Relaxed structures from a DFT study of these cases:
- a Si dangling bond (backed by one Ge, one O and one Si) with B in place of the Si near the interface of HfO2/SiO2 on Si0.75Ge0.25(001) strained to Si
- a Si dangling bond (backed by one Ge, one O and one Si) near the interface of HfO2/SiO2 on Si0.75Ge0.25(001) strained to Si

They can include metastable forms and reference structures, such as a clean host or a free molecule. Learned potentials proposed many of the starting structures, and made any amorphous part.

A periodic cell (BGe22H3Hf33O130Si99, charge -2), relaxed in r2SCAN:
288
Lattice="10.8885 0 0 0 10.8885 0 1.0626 -0.3853 38.1647" pbc="T T T"
O 2.824 2.762 0.08
O 8.292 8.129 0.128
Si 4.03 3.858 0.249
Si 9.459 9.263 0.228
Si 1.579 1.744 0.35
Si 1.981 7.054 0.319
Si 4.052 9.384 0.318
Si 7.187 6.977 0.427
Si 7.482 1.795 0.519
Si 9.119 3.559 0.523
Si 0.222 8.127 1.525
Ge 2.804 0.051 1.571
Si 5.652 2.765 1.631
Si 8.493 0.042 1.659
Si 3.047 5.5 1.662
Ge 5.569 8.17 1.661
Ge 0.05 2.743 1.79
Ge 8.276 5.383 1.76
Si 4.272 1.368 2.968
Ge 1.536 4.204 3.03
Si 9.785 6.778 2.99
Si 1.495 9.512 2.997
Ge 7 9.606 3.005
Si 4.312 6.796 3.139
Si 9.746 1.28 3.2
Si 6.887 4.081 3.161
Si 5.586 0.035 4.399
Ge 2.909 2.723 4.387
Si 8.322 2.701 4.44
Ge 8.382 8.143 4.378
Si 2.888 8.191 4.391
Si 0.172 5.498 4.465
Si 5.62 5.463 4.535
Si 0.235 10.828 4.49
Si 1.559 1.351 5.831
Si 6.951 1.362 5.778
Si 4.234 4.097 5.814
Si 9.7 4.082 5.808
Si 1.539 6.849 5.782
Si 4.258 9.541 5.796
Si 9.722 9.506 5.802
Si 7.012 6.813 5.851
Si 2.937 0.032 7.188
Ge 8.33 -0.01 7.152
Ge 5.586 2.709 7.168
Si 11.064 2.715 7.178
Ge 2.878 5.471 7.179
Si 8.377 5.459 7.194
Ge 11.043 8.14 7.199
Si 5.626 8.179 7.18
Si 9.709 1.346 8.551
Si 4.265 1.359 8.606
Si 1.506 4.096 8.564
Ge 6.963 4.113 8.579
Si 4.292 6.802 8.564
Si 9.698 6.78 8.619
Si 6.979 9.521 8.574
Ge 1.541 9.565 8.578
Si 5.66 0.011 9.934
Si 11 -0.012 9.946
Si 2.916 2.787 9.904
Si 8.337 8.168 9.947
Ge 8.335 2.681 9.966
Si 11.063 5.432 9.966
Si 5.582 5.458 9.978
Ge 2.939 8.154 9.973
Si 1.527 1.395 11.152
Si 9.679 4.094 11.309
Si 1.531 6.788 11.349
Si 6.955 6.824 11.299
Si 4.354 9.543 11.298
Si 6.967 1.318 11.403
Si 4.237 4.111 11.391
Si 9.671 9.5 11.383
Ge 2.926 0.083 12.496
Ge 11.063 2.679 12.584
Si 5.606 2.714 12.739
Ge 8.312 5.465 12.695
Si 11.057 8.125 12.724
Si 8.31 -0.053 12.787
Si 2.898 5.512 12.761
Ge 5.657 8.182 12.754
Si 1.614 9.582 13.879
Si 9.75 1.288 14.039
Si 4.222 1.337 14.057
Si 6.922 4.09 14.131
Ge 1.416 4.183 14.05
Si 9.795 6.716 14.159
Si 4.207 6.91 14.189
Ge 7.031 9.498 14.354
B 10.563 4.969 14.85
Si 2.582 2.525 15.228
Si 8.654 2.939 15.236
Si 0.525 0.175 15.299
Si 3.247 8.779 15.341
Si 5.816 5.755 15.435
Si 5.03 10.429 15.372
O 9.775 4.13 15.594
Si 8.267 7.78 15.619
O 1.528 1.386 15.762
O 7.051 6.726 15.899
O 8.204 2.217 16.636
O 3.127 3.242 16.588
O 11.179 10.255 16.721
H 5.275 -0.028 16.782
O 2.469 8.652 16.826
O 5.106 5.404 16.87
O 8.893 8.052 17.131
Si 1.281 9.377 17.678
O 6.51 3.565 18.042
Si 7.896 2.734 18.132
Si 2.641 3.355 18.119
O 10.15 5.914 18.078
O 1.12 3.964 18.212
Si 5.336 4.653 18.267
Si 9.819 7.482 18.336
O 11.224 8.276 18.398
O 9.268 3.495 18.598
O 2.722 1.894 18.779
O 3.86 4.204 18.802
Si 10.559 4.497 18.764
O 1.978 10.265 18.845
O 7.503 1.521 19.108
O 5.965 5.575 19.448
Si 2.093 0.746 19.703
O 9.039 7.664 19.783
O 0.591 1.275 20.062
O 6.69 10.078 20.116
O 10.738 4.74 20.347
Si 7.558 0.552 20.39
O 9.151 0.246 20.579
Si 6.404 5.178 20.958
O 2.943 0.554 21.058
Si 10.403 1.025 21.212
O 7.852 4.525 21.227
Si 9.226 7.963 21.369
Hf 6.022 8.794 21.442
O 5.305 4.145 21.595
O 6.397 6.645 21.671
O 10.394 8.932 21.72
O 7.104 1.21 21.785
O 3.276 5.741 21.834
O 10.043 2.412 22.049
Hf 9.745 4.459 21.967
O 4.169 8.217 22.024
O 9.351 6.567 22.248
O 7.881 8.551 22.181
O 2.868 3.131 22.328
O 1.571 7.682 22.303
Si 3.912 4.347 22.36
O 11.03 0.263 22.501
Si 3.038 7.175 22.526
O 5.453 10.241 22.718
Hf 3.167 1.032 22.975
O 11.304 4.799 23.297
Hf 0.708 9.221 23.272
O 2.596 9.939 23.439
Hf 7.592 6.624 23.486
Hf 6.617 0.838 23.68
O 4.954 1.951 23.709
O 1.582 1.806 23.888
O 3.863 4.575 24.021
O 6.475 5.001 23.984
Hf 10.439 1.53 24.119
O 8.866 4.854 24.105
O 8.42 1.98 24.155
O 3.364 7.197 24.2
O 5.896 7.606 24.198
Hf 1.859 3.812 24.337
Hf 4.455 9.192 24.278
O 11.469 7.822 24.807
Hf 10.436 6.023 24.883
O 8.735 7.449 24.939
O 10.649 10.594 24.897
Hf 5.048 5.924 25.15
O 6.213 10.143 25.055
O 3.716 0.341 25.186
Hf 7.501 3.596 25.169
O 10.997 3.07 25.418
O 1.386 5.479 25.615
O 6.589 1.672 25.695
Hf 4.529 2.202 25.831
O 2.7 3.017 26.081
O 5.593 4.02 26.111
Hf 2.157 7.317 26.17
O 3.72 8.764 26.18
O 6.701 6.282 26.484
O 3.76 6.025 26.671
O 8.595 9.776 26.679
O 9.802 6 26.762
Hf 6.781 -0.24 26.919
Hf 8.299 7.6 26.935
Hf 10.515 10.413 26.947
O 1.455 0.774 27.019
O 1.28 9.117 27.023
Hf 3.035 10.48 27.043
O 8.001 3.76 27.061
O 9.925 1.451 27.192
Hf 0.939 2.712 27.314
O 4.723 0.893 27.497
O 6.516 8.802 27.724
Hf 6.509 4.919 28.045
O 1.936 6.899 28.228
O 9.976 7.955 28.17
O 7.274 1.134 28.352
O 10.387 3.915 28.362
Hf 8.873 2.494 28.529
O 2.228 3.798 28.489
O 4.885 3.718 28.655
Hf 3.388 5.468 28.657
O 8.029 6.173 28.703
Hf 9.96 5.859 28.895
O 5.225 6.404 29.007
O 2.766 9.719 29.02
O 10.619 10.335 29.037
Hf 0.837 8.514 29.133
Hf 5.587 1.888 29.328
O 0.918 1.87 29.516
Hf 5.766 8.333 29.544
O 7.292 3.471 29.553
O 5.406 10.486 29.81
O 3.721 1.508 30.037
O 11.058 6.944 30.273
O 9.271 1.88 30.43
Hf 2.354 2.973 30.358
O 2.89 5.126 30.545
O 7.378 8.203 30.533
Hf 10.894 0.491 30.742
Hf 3.602 10.364 30.668
O 9.531 4.659 30.902
O 0.917 9.361 31.049
O 4.401 8.475 31.052
O 5.844 2.507 31.39
Hf 7.917 3.24 31.542
O 1.947 0.855 31.757
O 1.05 3.684 31.817
Si 10.568 4.497 32.12
Si 7.705 8.403 32.101
O 3.5 3.383 32.225
O 7.067 4.928 32.229
Hf 11.158 7.87 32.302
O 9.875 0.095 32.438
O 2.383 7.214 32.423
O 9.165 7.842 32.366
O 7.457 9.951 32.474
Hf 2.504 5.182 32.618
Si 4.831 2.603 32.669
O 7.799 1.706 32.783
O 11.227 5.811 32.779
O 6.496 7.589 32.919
O 3.208 9.838 32.862
O 4.258 1.118 33.038
Si 8.402 0.248 33.083
Si 2.745 0.476 33.146
O 4.718 5.944 33.094
Hf 4.045 7.951 33.12
O 9.752 3.583 33.224
Si 6.367 5.935 33.247
O 5.429 3.318 34.01
O 11.178 8.719 34.098
O 1.916 0.78 34.462
O 2.437 5.187 34.58
O 8.254 0.063 34.705
O 7.174 5.829 34.661
Si 9.968 3.429 34.888
O 3.408 7.598 34.977
O 11.497 2.879 35.218
O 8.775 2.498 35.418
O 9.624 4.907 35.427
O 9.244 7.459 35.399
O 3.475 2.535 35.481
Si 5.102 2.793 35.541
Si 10.742 8.129 35.531
Si 1.944 1.953 35.596
Si 8.473 6.052 35.63
Si 2.431 6.436 35.608
Si 7.793 1.231 35.725
O 6.181 1.558 35.66
O 11.808 6.961 35.868
O 5.431 3.777 36.798
O 10.802 9.191 36.787
O 1.847 1.257 37.051
O 2.829 5.862 37.076
O 7.852 5.974 37.125
O 8.108 0.764 37.226
H 5.768 9.571 37.273
H 10.67 3.604 37.362
O 3.999 7.905 37.991

A periodic cell (BGe22H3Hf33O130Si99, charge -1, net moment 1 μB), relaxed in r2SCAN:
288
Lattice="10.8885 0 0 0 10.8885 0 1.0626 -0.3853 38.1647" pbc="T T T"
O 2.825 2.76 0.078
O 8.292 8.129 0.126
Si 4.031 3.855 0.246
Si 9.459 9.263 0.223
Si 1.578 1.744 0.345
Si 1.979 7.052 0.315
Si 4.049 9.383 0.308
Si 7.187 6.976 0.42
Si 7.483 1.795 0.511
Si 9.12 3.562 0.512
Si 0.222 8.127 1.522
Ge 2.803 0.05 1.565
Si 5.654 2.763 1.629
Si 8.492 0.041 1.656
Si 3.047 5.498 1.659
Ge 5.568 8.171 1.652
Ge 0.049 2.745 1.784
Ge 8.278 5.383 1.754
Si 4.271 1.367 2.964
Ge 1.534 4.204 3.025
Si 9.784 6.779 2.987
Si 1.495 9.513 2.993
Ge 6.998 9.605 2.997
Si 4.312 6.797 3.132
Si 9.745 1.282 3.195
Si 6.89 4.082 3.156
Si 5.586 0.033 4.397
Ge 2.907 2.724 4.385
Si 8.321 2.703 4.442
Ge 8.379 8.146 4.375
Si 2.888 8.191 4.39
Si 0.173 5.498 4.463
Si 5.622 5.462 4.533
Si 0.233 10.83 4.489
Si 1.558 1.353 5.828
Si 6.95 1.361 5.776
Si 4.233 4.098 5.811
Si 9.701 4.083 5.807
Si 1.54 6.849 5.78
Si 7.012 6.816 5.848
Si 4.257 9.54 5.794
Si 9.719 9.508 5.8
Si 2.936 0.032 7.188
Ge 8.329 -0.009 7.154
Ge 5.586 2.71 7.168
Si 11.064 2.717 7.181
Ge 2.877 5.472 7.181
Si 8.376 5.459 7.196
Ge 11.043 8.142 7.199
Si 5.626 8.181 7.183
Si 9.707 1.349 8.553
Si 4.264 1.361 8.605
Si 1.506 4.097 8.566
Ge 6.962 4.113 8.579
Si 4.289 6.805 8.567
Si 9.696 6.783 8.619
Si 6.979 9.523 8.576
Ge 1.54 9.566 8.577
Si 5.659 0.014 9.938
Si 2.915 2.787 9.909
Si 11 -0.011 9.95
Ge 8.333 2.685 9.97
Si 11.063 5.435 9.97
Si 5.582 5.458 9.981
Ge 2.935 8.158 9.976
Si 8.335 8.17 9.951
Si 1.526 1.398 11.156
Si 9.678 4.097 11.312
Si 6.955 6.825 11.303
Si 4.351 9.547 11.3
Si 6.966 1.322 11.405
Si 4.236 4.111 11.393
Si 1.53 6.791 11.352
Si 9.669 9.501 11.386
Ge 2.925 0.086 12.503
Ge 11.061 2.682 12.589
Si 5.605 2.716 12.745
Ge 8.311 5.467 12.702
Si 11.056 8.127 12.731
Si 8.307 -0.05 12.792
Si 2.896 5.513 12.765
Ge 5.656 8.185 12.757
Si 1.613 9.584 13.883
Si 9.746 1.292 14.043
Si 4.221 1.34 14.064
Si 6.92 4.093 14.135
Ge 1.414 4.185 14.056
Si 9.792 6.722 14.167
Si 4.205 6.912 14.191
Ge 7.026 9.501 14.358
B 10.563 4.974 14.86
Si 2.579 2.526 15.235
Si 8.652 2.943 15.242
Si 0.522 0.178 15.303
Si 3.244 8.777 15.346
Si 5.814 5.758 15.44
Si 5.027 10.43 15.382
O 9.774 4.134 15.598
Si 8.261 7.785 15.626
O 1.527 1.386 15.769
O 7.048 6.728 15.905
O 8.201 2.222 16.641
O 3.128 3.247 16.591
O 11.172 10.253 16.721
H 5.27 -0.027 16.791
O 2.463 8.649 16.828
O 5.101 5.407 16.872
O 8.885 8.062 17.136
Si 1.275 9.376 17.677
Si 7.895 2.742 18.136
Si 2.637 3.365 18.12
O 6.508 3.571 18.051
O 10.139 5.922 18.081
O 1.118 3.977 18.209
Si 5.332 4.659 18.27
Si 9.812 7.49 18.34
O 11.219 8.28 18.404
O 9.267 3.501 18.604
O 2.713 1.904 18.783
O 3.858 4.209 18.808
Si 10.556 4.506 18.762
O 1.975 10.269 18.838
O 7.506 1.529 19.115
O 5.962 5.586 19.448
Si 2.079 0.75 19.691
O 9.033 7.675 19.789
O 0.576 1.274 20.052
O 6.68 10.092 20.129
O 10.741 4.748 20.346
Si 7.547 0.568 20.4
O 9.135 0.255 20.614
Si 6.402 5.187 20.955
O 2.928 0.554 21.051
Si 10.401 1.031 21.216
O 7.851 4.538 21.23
Si 9.222 7.973 21.373
Hf 6.02 8.801 21.447
O 5.304 4.152 21.594
O 6.393 6.655 21.672
O 10.386 8.945 21.733
O 7.076 1.232 21.79
O 3.272 5.752 21.822
Hf 9.745 4.469 21.96
O 4.171 8.227 22.046
O 10.047 2.42 22.056
O 7.875 8.56 22.189
O 2.866 3.137 22.324
Si 3.907 4.357 22.348
O 9.351 6.576 22.252
O 1.57 7.692 22.303
O 11.05 0.276 22.499
Si 3.034 7.18 22.526
O 5.431 10.26 22.725
Hf 3.155 1.03 22.953
O 11.306 4.809 23.296
Hf 0.707 9.228 23.275
O 2.599 9.946 23.449
Hf 7.592 6.625 23.483
Hf 6.596 0.849 23.68
O 4.919 1.951 23.732
O 1.596 1.814 23.892
O 3.856 4.591 24.008
O 6.48 5.001 23.981
Hf 10.443 1.537 24.116
O 8.871 4.855 24.106
O 8.419 1.974 24.159
O 3.36 7.199 24.202
O 5.896 7.606 24.206
Hf 1.858 3.825 24.33
Hf 4.458 9.185 24.275
O 11.471 7.825 24.81
Hf 10.436 6.028 24.882
O 8.735 7.446 24.942
O 10.647 10.599 24.893
O 6.223 10.147 25.048
Hf 5.05 5.918 25.145
O 3.72 0.338 25.209
Hf 7.513 3.6 25.169
O 11.006 3.072 25.416
O 1.387 5.478 25.618
O 6.59 1.67 25.698
Hf 4.547 2.194 25.866
O 2.721 3.01 26.06
O 5.597 4.009 26.095
Hf 2.163 7.314 26.165
O 3.723 8.768 26.18
O 6.705 6.27 26.486
O 3.764 6.019 26.666
O 8.608 9.765 26.678
O 9.8 5.994 26.761
Hf 6.819 -0.246 26.911
Hf 8.305 7.583 26.937
Hf 10.527 10.414 26.945
O 1.462 0.771 27.01
O 1.287 9.115 27.024
O 8.003 3.753 27.063
Hf 3.03 10.47 27.054
O 9.929 1.448 27.19
Hf 0.945 2.71 27.312
O 4.706 0.886 27.506
O 6.501 8.814 27.717
Hf 6.515 4.91 28.049
O 1.948 6.898 28.226
O 9.979 7.942 28.175
O 7.272 1.129 28.348
O 10.395 3.909 28.358
Hf 8.881 2.49 28.535
O 2.242 3.787 28.477
O 4.905 3.676 28.624
Hf 3.386 5.465 28.652
O 8.031 6.166 28.704
Hf 9.963 5.851 28.904
O 5.228 6.388 29.005
O 2.776 9.716 29.023
O 10.625 10.329 29.031
Hf 0.839 8.506 29.135
Hf 5.599 1.876 29.357
O 0.924 1.863 29.507
Hf 5.764 8.327 29.545
O 7.302 3.463 29.56
O 5.412 10.485 29.821
O 3.728 1.504 30.046
O 11.071 6.932 30.27
O 9.279 1.874 30.43
Hf 2.357 2.966 30.357
O 2.901 5.111 30.537
O 7.379 8.197 30.525
Hf 10.9 0.484 30.742
Hf 3.607 10.36 30.678
O 9.538 4.659 30.894
O 4.403 8.468 31.048
O 0.919 9.355 31.046
O 5.849 2.501 31.396
Hf 7.928 3.237 31.552
O 1.947 0.85 31.756
O 1.053 3.681 31.811
Si 10.573 4.496 32.115
Si 7.708 8.395 32.094
O 3.501 3.376 32.225
O 7.068 4.922 32.227
Hf 11.161 7.865 32.306
O 9.879 0.086 32.433
O 2.388 7.208 32.419
O 9.169 7.833 32.355
O 7.462 9.943 32.466
Hf 2.51 5.178 32.619
Si 4.831 2.596 32.673
O 7.804 1.696 32.779
O 11.231 5.808 32.779
O 6.497 7.583 32.911
O 3.207 9.831 32.858
O 4.258 1.11 33.034
Si 8.405 0.238 33.08
Si 2.744 0.471 33.148
O 4.719 5.937 33.091
Hf 4.047 7.945 33.123
O 9.748 3.58 33.212
Si 6.368 5.929 33.245
O 5.431 3.314 34.01
O 11.179 8.716 34.095
O 1.914 0.775 34.461
O 2.437 5.182 34.577
O 8.255 0.055 34.701
O 7.174 5.827 34.658
Si 9.967 3.424 34.88
O 3.408 7.592 34.974
O 11.496 2.876 35.208
O 8.773 2.494 35.407
O 9.624 4.904 35.417
O 9.244 7.456 35.394
O 3.475 2.53 35.476
Si 5.102 2.786 35.541
Si 10.742 8.126 35.53
Si 1.943 1.951 35.592
Si 8.474 6.048 35.625
Si 2.43 6.43 35.607
Si 7.793 1.226 35.719
O 6.181 1.551 35.657
O 11.807 6.957 35.865
O 5.432 3.772 36.795
O 10.803 9.189 36.783
O 1.843 1.258 37.049
O 2.828 5.855 37.074
O 7.856 5.969 37.12
O 8.112 0.763 37.22
H 5.762 9.571 37.263
H 10.671 3.604 37.35
O 3.996 7.902 37.985

A periodic cell (BGe22H3Hf33O130Si99, charge +1, net moment 1 μB), relaxed in r2SCAN:
288
Lattice="10.8885 0 0 0 10.8885 0 1.0626 -0.3853 38.1647" pbc="T T T"
O 2.831 2.761 0.11
Si 4.039 3.856 0.221
O 8.3 8.132 0.156
Si 9.469 9.264 0.196
Si 1.58 1.745 0.322
Si 1.988 7.047 0.283
Si 4.06 9.387 0.28
Si 7.197 6.971 0.395
Si 7.492 1.794 0.477
Si 9.133 3.566 0.483
Si 0.234 8.127 1.504
Ge 2.812 0.05 1.552
Si 8.501 0.045 1.639
Si 5.667 2.764 1.613
Si 3.054 5.498 1.645
Ge 5.576 8.172 1.637
Ge 8.29 5.377 1.743
Ge 0.05 2.747 1.775
Si 4.28 1.369 2.938
Ge 1.54 4.204 2.999
Si 9.795 6.78 2.96
Si 1.503 9.513 2.974
Ge 7.005 9.607 2.97
Si 6.899 4.082 3.139
Si 4.317 6.8 3.112
Si 9.747 1.286 3.18
Si 5.594 0.032 4.388
Ge 2.914 2.726 4.372
Si 8.326 2.704 4.439
Ge 8.386 8.148 4.361
Si 2.892 8.192 4.38
Si 0.177 5.494 4.454
Si 5.63 5.463 4.521
Si 0.239 10.833 4.478
Si 1.565 1.357 5.811
Si 6.956 1.358 5.763
Si 4.239 4.097 5.792
Si 9.707 4.081 5.796
Si 1.547 6.845 5.764
Si 7.019 6.819 5.83
Si 4.263 9.539 5.778
Si 9.723 9.508 5.781
Si 2.94 0.031 7.183
Ge 8.333 -0.012 7.154
Ge 5.591 2.708 7.165
Si 11.072 2.716 7.178
Ge 2.882 5.468 7.181
Si 8.378 5.459 7.192
Ge 11.049 8.141 7.194
Si 5.634 8.181 7.18
Si 9.711 1.349 8.544
Si 4.266 1.361 8.597
Si 1.512 4.093 8.561
Ge 6.965 4.111 8.568
Si 4.293 6.808 8.558
Si 9.699 6.784 8.61
Si 6.984 9.521 8.573
Ge 1.546 9.563 8.567
Si 5.662 0.014 9.946
Si 2.916 2.783 9.916
Si 11.004 -0.013 9.959
Ge 8.333 2.681 9.975
Si 11.067 5.435 9.973
Si 5.588 5.454 9.989
Ge 2.935 8.158 9.982
Si 8.337 8.166 9.957
Si 1.528 1.396 11.16
Si 9.678 4.093 11.306
Si 6.961 6.821 11.304
Si 4.35 9.545 11.3
Si 6.968 1.324 11.409
Si 4.239 4.105 11.396
Si 1.533 6.79 11.353
Si 9.671 9.497 11.388
Ge 2.922 0.083 12.529
Ge 11.058 2.677 12.609
Ge 8.305 5.456 12.724
Si 11.06 8.121 12.742
Si 8.305 -0.056 12.805
Si 5.608 2.713 12.762
Si 2.897 5.512 12.776
Ge 5.662 8.181 12.775
Si 1.611 9.574 13.896
Si 4.226 1.336 14.081
Si 9.745 1.282 14.053
Ge 1.423 4.177 14.065
Si 6.914 4.087 14.155
Si 9.783 6.726 14.174
Si 4.204 6.909 14.2
Ge 7.026 9.498 14.373
B 10.565 4.97 14.885
Si 0.518 0.164 15.329
Si 2.579 2.522 15.267
Si 8.641 2.922 15.271
Si 3.237 8.769 15.374
Si 5.034 10.428 15.416
Si 5.803 5.753 15.472
O 9.769 4.123 15.577
Si 8.259 7.78 15.658
O 1.526 1.376 15.764
O 7.047 6.72 15.9
O 3.121 3.253 16.604
O 8.203 2.199 16.655
O 11.172 10.233 16.727
H 5.274 -0.029 16.822
O 2.458 8.641 16.837
O 5.079 5.419 16.886
O 8.892 8.063 17.142
Si 1.273 9.367 17.708
O 6.502 3.577 17.998
Si 2.628 3.365 18.146
O 10.132 5.915 18.064
Si 7.882 2.742 18.155
O 1.109 3.976 18.202
Si 5.33 4.657 18.287
Si 9.809 7.478 18.363
O 11.218 8.265 18.41
O 9.26 3.503 18.586
O 2.708 1.895 18.776
O 3.855 4.207 18.815
Si 10.549 4.506 18.774
O 1.982 10.271 18.838
O 7.469 1.541 19.126
O 5.977 5.576 19.446
Si 2.08 0.75 19.709
O 9.021 7.668 19.789
O 0.576 1.27 20.051
O 6.673 10.09 20.126
O 10.736 4.755 20.346
Si 7.538 0.564 20.408
O 9.132 0.265 20.581
Si 6.411 5.189 20.965
O 2.937 0.548 21.053
Si 10.392 1.032 21.213
O 7.857 4.531 21.218
Si 9.221 7.977 21.379
Hf 6.018 8.809 21.463
O 5.307 4.155 21.587
O 6.405 6.662 21.664
O 10.397 8.945 21.701
O 7.082 1.223 21.8
O 3.274 5.75 21.812
O 10.043 2.423 22.047
Hf 9.743 4.468 21.975
O 4.17 8.225 22.029
O 9.348 6.579 22.249
O 7.881 8.573 22.194
O 2.876 3.131 22.318
Si 3.91 4.357 22.345
O 1.571 7.69 22.293
O 11.03 0.271 22.495
Si 3.034 7.178 22.517
O 5.411 10.274 22.73
Hf 3.164 1.027 22.963
O 11.312 4.811 23.29
Hf 0.706 9.223 23.266
O 2.593 9.944 23.446
Hf 7.596 6.634 23.49
Hf 6.593 0.848 23.694
O 4.92 1.958 23.744
O 1.595 1.809 23.88
O 3.856 4.595 24.002
O 6.486 5.006 23.972
Hf 10.443 1.532 24.117
O 8.876 4.853 24.095
O 8.419 1.975 24.157
O 3.363 7.201 24.194
O 5.896 7.613 24.194
Hf 1.861 3.824 24.325
Hf 4.452 9.185 24.278
O 11.474 7.82 24.802
Hf 10.441 6.024 24.883
O 8.743 7.446 24.943
O 10.648 10.595 24.888
O 6.226 10.144 25.047
Hf 5.052 5.919 25.137
O 3.721 0.337 25.204
Hf 7.517 3.602 25.165
O 11.01 3.072 25.409
O 1.392 5.474 25.615
O 6.596 1.666 25.704
Hf 4.556 2.196 25.881
O 2.728 3.003 26.049
O 5.6 4.008 26.081
Hf 2.165 7.311 26.157
O 3.725 8.767 26.177
O 6.71 6.264 26.477
O 3.769 6.018 26.659
O 8.612 9.758 26.675
O 9.801 5.985 26.759
Hf 6.828 -0.257 26.912
Hf 8.307 7.577 26.938
Hf 10.53 10.411 26.939
O 1.463 0.768 27.003
O 1.287 9.11 27.017
O 8.006 3.747 27.059
Hf 3.027 10.466 27.051
O 9.931 1.445 27.18
Hf 0.945 2.707 27.304
O 4.699 0.876 27.505
O 6.504 8.804 27.712
Hf 6.516 4.904 28.042
O 1.946 6.89 28.219
O 9.981 7.932 28.174
O 7.273 1.119 28.347
O 10.397 3.901 28.356
Hf 8.883 2.483 28.528
O 2.248 3.777 28.47
O 4.911 3.65 28.598
Hf 3.382 5.46 28.64
O 8.032 6.158 28.7
Hf 9.963 5.843 28.899
O 5.228 6.374 29
O 2.777 9.706 29.013
O 10.626 10.323 29.025
Hf 0.841 8.501 29.126
Hf 5.602 1.866 29.354
O 0.927 1.855 29.503
Hf 5.768 8.314 29.539
O 7.301 3.455 29.556
O 5.41 10.468 29.812
O 3.733 1.493 30.052
Hf 2.36 2.956 30.349
O 11.072 6.928 30.27
O 9.278 1.867 30.427
O 2.907 5.103 30.53
O 7.383 8.188 30.521
Hf 10.901 0.478 30.734
Hf 3.606 10.347 30.667
O 9.537 4.652 30.892
O 4.404 8.454 31.044
O 0.929 9.35 31.038
O 5.855 2.488 31.394
Hf 7.931 3.228 31.541
O 1.95 0.845 31.756
O 1.058 3.678 31.805
Si 10.578 4.492 32.107
Si 7.71 8.393 32.088
O 3.504 3.37 32.221
O 7.074 4.912 32.227
Hf 11.162 7.856 32.284
O 9.883 0.076 32.429
O 2.39 7.202 32.415
O 9.17 7.834 32.363
O 7.459 9.941 32.461
Hf 2.513 5.173 32.6
Si 4.833 2.589 32.664
O 7.811 1.697 32.79
O 11.232 5.802 32.776
O 6.499 7.578 32.908
O 3.217 9.826 32.857
Si 8.409 0.232 33.068
Si 2.75 0.464 33.141
O 4.261 1.112 33.054
O 4.721 5.93 33.089
Hf 4.054 7.94 33.105
O 9.759 3.573 33.211
Si 6.37 5.925 33.233
O 5.434 3.311 34.003
O 11.198 8.702 34.088
O 1.922 0.768 34.462
O 2.432 5.169 34.571
O 8.261 0.045 34.696
O 7.177 5.823 34.654
Si 9.973 3.419 34.866
O 3.416 7.586 34.974
O 11.499 2.872 35.221
O 8.787 2.489 35.422
O 9.631 4.894 35.422
O 9.255 7.45 35.407
O 3.481 2.527 35.499
Si 5.107 2.782 35.521
Si 10.757 8.115 35.511
Si 1.947 1.949 35.576
Si 8.482 6.041 35.602
Si 2.436 6.423 35.584
Si 7.8 1.222 35.697
O 6.188 1.552 35.666
O 11.821 6.958 35.892
O 5.435 3.769 36.789
O 10.804 9.189 36.773
O 1.843 1.26 37.047
O 2.844 5.843 37.061
O 7.865 5.964 37.112
O 8.111 0.751 37.209
H 5.776 9.578 37.243
H 10.711 3.631 37.343
O 4.008 7.903 37.986
